Relaxed structures from a DFT study of gaseous TiBr4; name: titanium tetrabromide

They can include metastable forms and fragments. An ion may have rearranged or come apart. Learned potentials proposed many of the starting structures.

The cation of TiBr4 (4 Br and 1 Ti atoms, charge +1, doublet), relaxed in ωB97X-D3(BJ):
5
pbc="F F F"
Ti 0.117 -0.208 0.112
Br 1.755 -1.371 -0.891
Br 0.276 2.152 -0.107
Br -0.428 -0.954 2.158
Br -1.72 0.381 -1.273

The anion of TiBr4 (4 Br and 1 Ti atoms, charge -1, doublet), relaxed in ωB97X-D3(BJ):
5
pbc="F F F"
Ti 0.002 -0.001 0
Br 1.761 -1.459 -0.795
Br 0.716 2.31 0.076
Br -0.577 -0.795 2.212
Br -1.902 -0.055 -1.493
